Relaxed structures: Fm-3m LiBr(100) on P42/mnm SnO2(100)

6 cells of LiBr(100) on 6 of SnO2(100), with [011] along [01-2]; the film is strained by +4.6% and −1.7% in the plane and −0.7% along its normal. The learned potential PET-MAD placed the film on the substrate, for up to three pairs of terminations. DFT then relaxed up to 6 Å on each side of the interface, with the rest of the substrate held and the rest of the film rigid, and the same atoms of each slab alone.

The interface (42 Br, 42 Li, 96 O and 48 Sn atoms), relaxed in r2SCAN+rVV10:
228
Lattice="6.4097 4.7519 0 -6.4097 9.5039 0 0 0 51.2" pbc="T T F"
O -0.001 1.725 6.738
O -3.206 6.477 6.738
O -0.001 6.477 6.738
O 3.204 6.477 6.738
O -3.206 11.229 6.738
O -0.001 11.229 6.738
Sn 1.601 2.321 7.772
Sn -1.603 7.073 7.772
Sn 1.601 7.073 7.772
Sn 4.806 7.073 7.772
Sn -1.603 11.825 7.772
Sn 1.601 11.825 7.772
O 0 3.425 8.631
O 3.205 3.425 8.631
O -3.205 8.177 8.631
O 0 8.177 8.631
O 3.205 8.177 8.631
O 0 12.929 8.631
O -1.604 5.725 9.289
O 1.601 5.725 9.289
O 4.806 5.725 9.289
O -4.809 10.477 9.289
O -1.604 10.477 9.289
O 1.601 10.477 9.289
Sn -0.001 0.005 10.174
Sn -3.206 4.757 10.174
Sn -0.001 4.757 10.174
Sn 3.203 4.757 10.174
Sn -3.206 9.509 10.174
Sn -0.001 9.509 10.174
O -1.604 3.822 11.081
O 1.601 3.822 11.081
O 4.806 3.822 11.081
O -4.809 8.574 11.081
O -1.604 8.574 11.081
O 1.601 8.574 11.081
O 0 1.451 11.633
O -3.205 6.203 11.633
O 0 6.203 11.633
O 3.205 6.203 11.633
O -3.205 10.955 11.633
O 0 10.955 11.633
Sn -1.602 2.376 12.546
Sn 1.602 2.376 12.546
Sn -4.807 7.128 12.546
Sn -1.602 7.128 12.546
Sn 1.602 7.128 12.546
Sn -1.602 11.88 12.546
O 0 3.3 13.469
O 3.205 3.3 13.469
O -3.205 8.052 13.469
O 0 8.052 13.469
O 3.205 8.052 13.469
O 0 12.803 13.469
O -1.602 5.676 13.998
O 1.602 5.676 13.998
O 4.807 5.676 13.998
O -4.807 10.427 13.998
O -1.602 10.427 13.998
O 1.602 10.427 13.998
Sn 0 0 14.922
Sn -3.205 4.752 14.922
Sn 0 4.752 14.922
Sn 3.205 4.752 14.922
Sn -3.205 9.504 14.922
Sn 0 9.504 14.922
O -1.602 3.828 15.845
O 1.602 3.828 15.845
O 4.807 3.828 15.845
O -4.807 8.58 15.845
O -1.602 8.58 15.845
O 1.602 8.58 15.845
O 0 1.452 16.374
O -3.205 6.204 16.374
O 0 6.204 16.374
O 3.205 6.204 16.374
O -3.205 10.956 16.374
O 0 10.956 16.374
Sn -1.602 2.376 17.298
Sn 1.602 2.376 17.298
Sn -4.807 7.128 17.298
Sn -1.602 7.128 17.298
Sn 1.602 7.128 17.298
Sn -1.602 11.88 17.298
O 0 3.3 18.221
O 3.205 3.3 18.221
O -3.205 8.052 18.221
O 0 8.052 18.221
O 3.205 8.052 18.221
O 0 12.803 18.221
O -1.602 5.676 18.75
O 1.602 5.676 18.75
O 4.807 5.676 18.75
O -4.807 10.427 18.75
O -1.602 10.427 18.75
O 1.602 10.427 18.75
Sn 0 0 19.674
Sn -3.205 4.752 19.674
Sn 0 4.752 19.674
Sn 3.205 4.752 19.674
Sn -3.205 9.504 19.674
Sn 0 9.504 19.674
O -1.593 3.823 20.582
O 1.596 3.821 20.576
O 4.808 3.82 20.579
O -4.809 8.567 20.562
O -1.601 8.564 20.576
O 1.595 8.561 20.565
O 0.002 1.446 21.144
O -0.018 6.188 21.142
O 3.21 6.187 21.136
O -3.197 10.939 21.149
O -3.2 6.17 21.161
O -0.015 10.934 21.151
Sn -1.589 2.399 22.046
Sn 1.598 2.382 22.041
Sn 1.586 7.113 22.026
Sn 1.586 11.891 22.025
Sn -1.591 7.14 22.057
Sn -1.6 11.904 22.067
O 3.179 8.12 22.831
O 3.18 3.359 22.892
O -3.209 8.102 22.863
O 0.012 8.126 22.941
O 0.008 12.889 22.907
O 0.027 3.365 22.981
O -1.597 5.814 23.641
O 1.588 5.781 23.575
O 4.789 5.834 23.577
O -4.782 10.533 23.582
O -1.628 10.549 23.617
O 1.599 10.556 23.573
Sn 3.196 9.433 24.315
Sn 3.226 4.706 24.384
Sn -3.225 9.4 24.378
Sn -0.008 0.013 24.471
Sn -0.001 4.718 24.547
Sn -0.011 9.516 24.466
O -1.691 3.807 25.262
O 4.795 3.889 25.265
O -4.788 8.618 25.341
O -1.632 8.618 25.312
O 1.644 8.787 25.415
O 1.69 4.22 25.576
Br 0.255 1.564 26.688
Br -0.114 10.888 26.948
Li -1.6 3.204 27.038
Li -1.53 7.99 27.023
Br -0.491 5.813 27.18
Li -5.431 8.552 27.174
Li 1.611 9.131 27.265
Li 1.944 4.841 27.453
Br 2.756 7.294 28.157
Br 4.069 3.941 28.309
Br -3.31 8.741 28.357
Li -2.412 11.071 28.59
Li 4.377 4.513 30.825
Br -3.601 5.574 30.807
Br -0.38 8.016 30.813
Br 1.599 4.77 30.925
Li 2.3 7.547 30.884
Br -1.413 2.42 30.967
Li -3.166 8.301 30.991
Br 0.559 13.402 30.961
Li -0.96 5.26 31.115
Br -2.613 11.053 31.067
Li 1.141 2.131 31.169
Li 0.205 10.755 31.173
Br 1.164 1.998 33.673
Li -1.507 2.394 33.673
Br 4.369 4.374 33.673
Li 1.698 4.77 33.673
Br -0.973 5.166 33.673
Li -3.644 5.562 33.673
Br 2.232 7.542 33.673
Li -0.439 7.938 33.673
Br -3.109 8.334 33.673
Li -5.78 8.73 33.673
Br 0.095 10.71 33.673
Li -2.575 11.106 33.673
Li 1.164 1.998 36.375
Br -1.507 2.394 36.375
Li 4.369 4.374 36.375
Br 1.698 4.77 36.375
Li -0.973 5.166 36.375
Br -3.644 5.562 36.375
Li 2.232 7.542 36.375
Br -0.439 7.938 36.375
Li -3.109 8.334 36.375
Br -5.78 8.73 36.375
Li 0.095 10.71 36.375
Br -2.575 11.106 36.375
Br 1.164 1.998 39.077
Li -1.507 2.394 39.077
Br 4.369 4.374 39.077
Li 1.698 4.77 39.077
Br -0.973 5.166 39.077
Li -3.644 5.562 39.077
Br 2.232 7.542 39.077
Li -0.439 7.938 39.077
Br -3.109 8.334 39.077
Li -5.78 8.73 39.077
Br 0.095 10.71 39.077
Li -2.575 11.106 39.077
Br -1.505 2.391 41.737
Br 1.699 4.767 41.737
Br -3.642 5.559 41.737
Br -0.437 7.935 41.737
Br -5.778 8.727 41.737
Br -2.574 11.103 41.737
Li 1.177 2.012 41.819
Li 4.382 4.388 41.819
Li -0.959 5.18 41.819
Li 2.246 7.556 41.819
Li -3.096 8.348 41.819
Li 0.109 10.724 41.819
Li -1.506 2.4 44.286
Li 1.699 4.776 44.286
Li -3.642 5.568 44.286
Li -0.438 7.944 44.286
Li -5.779 8.736 44.286
Li -2.574 11.112 44.286
Br 1.163 1.996 44.512
Br 4.368 4.372 44.512
Br -0.973 5.164 44.512
Br 2.232 7.54 44.512
Br -3.11 8.332 44.512
Br 0.095 10.708 44.512

The strained slab of Fm-3m LiBr(100) alone (42 Br and 42 Li atoms), relaxed in r2SCAN+rVV10:
84
Lattice="6.4097 4.7519 0 -6.4097 9.5039 0 0 0 30.24" pbc="T T F"
Br 1.14 2.007 6.983
Br 4.348 4.377 6.981
Br -0.993 5.171 6.98
Br 2.214 7.55 6.985
Br -3.129 8.343 6.988
Br 0.078 10.717 6.985
Li -1.512 2.522 7.21
Li 1.691 4.884 7.221
Li -3.652 5.671 7.215
Li -0.438 8.075 7.219
Li -5.777 8.872 7.219
Li -2.574 11.231 7.217
Li 1.146 2.028 9.684
Li 4.354 4.395 9.661
Li -0.987 5.189 9.667
Li 2.216 7.576 9.678
Li -3.128 8.361 9.667
Li 0.079 10.736 9.669
Br -1.522 2.413 9.764
Br 1.681 4.789 9.761
Br -3.663 5.578 9.762
Br -0.455 7.955 9.761
Br -5.801 8.748 9.76
Br -2.596 11.126 9.764
Br 1.146 2.023 12.422
Li -1.525 2.419 12.422
Br 4.35 4.399 12.422
Li 1.68 4.795 12.422
Br -0.991 5.191 12.422
Li -3.662 5.587 12.422
Br 2.214 7.567 12.422
Li -0.457 7.963 12.422
Br -3.127 8.359 12.422
Li -5.798 8.755 12.422
Br 0.077 10.735 12.422
Li -2.593 11.131 12.422
Li 1.146 2.023 15.124
Br -1.525 2.419 15.124
Li 4.35 4.399 15.124
Br 1.68 4.795 15.124
Li -0.991 5.191 15.124
Br -3.662 5.587 15.124
Li 2.214 7.567 15.124
Br -0.457 7.963 15.124
Li -3.127 8.359 15.124
Br -5.798 8.755 15.124
Li 0.077 10.735 15.124
Br -2.593 11.131 15.124
Br 1.146 2.023 17.826
Li -1.525 2.419 17.826
Br 4.35 4.399 17.826
Li 1.68 4.795 17.826
Br -0.991 5.191 17.826
Li -3.662 5.587 17.826
Br 2.214 7.567 17.826
Li -0.457 7.963 17.826
Br -3.127 8.359 17.826
Li -5.798 8.755 17.826
Br 0.077 10.735 17.826
Li -2.593 11.131 17.826
Br -1.523 2.415 20.486
Br 1.681 4.791 20.486
Br -3.66 5.583 20.486
Br -0.455 7.959 20.486
Br -5.796 8.751 20.486
Br -2.592 11.127 20.486
Li 1.159 2.037 20.567
Li 4.364 4.412 20.567
Li -0.977 5.205 20.567
Li 2.228 7.58 20.567
Li -3.114 8.372 20.567
Li 0.091 10.748 20.567
Li -1.524 2.424 23.034
Li 1.681 4.8 23.034
Li -3.66 5.592 23.034
Li -0.456 7.968 23.034
Li -5.797 8.76 23.034
Li -2.592 11.136 23.034
Br 1.145 2.021 23.26
Br 4.35 4.397 23.26
Br -0.991 5.189 23.26
Br 2.214 7.565 23.26
Br -3.128 8.357 23.26
Br 0.077 10.732 23.26
